Relaxed point defects in CeHf3O8 (P1)

Each is one defect in a periodic cell, named by the atoms that it adds and removes. Nearby atoms may have rearranged, and its site needn't be the most stable one. Unless it was free, the lattice is the bulk crystal's, which may come from another functional.

One Ce vacancy (Ce7Hf24O64), relaxed in r2SCAN:
95
Lattice="0.0699 0.2629 -10.6179 0.3277 -10.2151 -5.3058 -10.2032 0.3862 -15.9242" pbc="T T T"
Hf -9.657 -6.861 -29.484
O -8.829 -8.222 -28.113
Ce -9.801 -9.653 -26.514
O -8.336 -8.283 -25.39
O -8.504 -3.123 -25.355
O -8.441 -5.753 -25.196
O -5.573 -8.872 -24.735
Hf -9.902 -1.839 -24.229
Hf -9.763 -7.073 -24.103
Hf -7.393 -9.613 -23.778
Hf -7.578 -4.401 -23.811
O -6.278 -6.058 -23.04
O -8.637 -8.258 -22.846
O -8.942 -3.115 -22.783
O -8.758 -5.777 -22.601
O -8.862 -0.603 -22.639
O -6.291 -8.649 -22.202
O -6.641 -3.632 -22.054
Hf -7.523 -7.14 -21.473
Hf -7.64 -1.913 -21.502
Ce -9.989 -4.527 -21.196
O -5.763 -6.563 -20.44
O -5.967 -1.371 -20.449
O -3.219 -8.484 -20.14
O -8.521 -3.175 -19.994
O -8.19 -8.277 -19.913
O -8.461 -5.79 -19.904
O -8.609 -0.671 -19.945
O -5.858 -3.812 -19.311
O -5.59 -9.057 -19.245
Hf -4.659 -7.224 -18.864
Hf -9.963 -1.95 -18.755
Hf -4.859 -2.031 -18.802
Hf -7.45 -9.701 -18.581
Hf -7.559 -4.514 -18.484
O -6.241 -6.264 -17.758
O -6.362 -1.018 -17.738
O -3.823 -3.335 -17.496
O -3.224 -8.539 -17.441
O -9.009 -3.301 -17.447
O -8.869 -0.775 -17.408
O -8.742 -5.952 -17.332
O -3.631 -5.979 -17.34
O -6.491 -8.912 -16.806
O -6.664 -3.711 -16.769
Hf -7.518 -7.246 -16.187
Hf -2.301 -7.08 -16.225
Hf -7.751 -1.985 -16.163
Ce -4.983 -4.767 -15.957
Ce -5.071 0.388 -15.963
O -1.305 -9.262 -15.345
O -0.632 -6.636 -15.164
O -5.98 -1.502 -15.165
O -5.895 -6.662 -15.105
O -2.631 -8.74 -14.869
O -3.436 -3.477 -14.755
O -3.405 -6.214 -14.595
O -8.545 -0.875 -14.557
O -3.515 -0.943 -14.626
O -0.522 -9.214 -14.157
O -5.93 -3.964 -14.008
O -0.749 -3.956 -13.962
Hf -4.918 -2.201 -13.51
Hf -4.914 -7.312 -13.383
Hf -2.557 0.274 -13.329
Hf -2.436 -4.788 -13.218
O -1.422 -1.345 -12.553
O -1.162 -6.494 -12.524
O -3.623 -8.678 -12.353
O -6.425 -1.249 -12.416
O -3.866 -3.495 -12.209
O -3.674 -6.164 -11.998
O -3.806 -0.956 -12.026
O -1.354 -9.166 -11.492
O -1.635 -4.074 -11.424
Hf -2.347 -7.43 -10.933
Hf -2.47 -2.253 -10.875
Ce -5.144 0.192 -10.716
Ce -4.952 -4.881 -10.626
Ce 0.181 -4.871 -10.589
O -0.672 -6.905 -9.901
O -0.821 -1.917 -9.908
O -3.44 -3.546 -9.415
O -3.352 -6.207 -9.292
O -3.582 -1.029 -9.269
O -0.721 -4.225 -8.614
O -0.602 -9.302 -8.529
Hf -2.496 -4.843 -7.945
Hf -2.577 0.116 -7.808
O -1.201 -6.686 -7.166
O -1.335 -1.469 -7.188
O -3.781 -1.125 -6.656
O -1.649 -4.203 -6.088
Hf -2.556 -2.449 -5.525
O -0.89 -1.773 -4.555
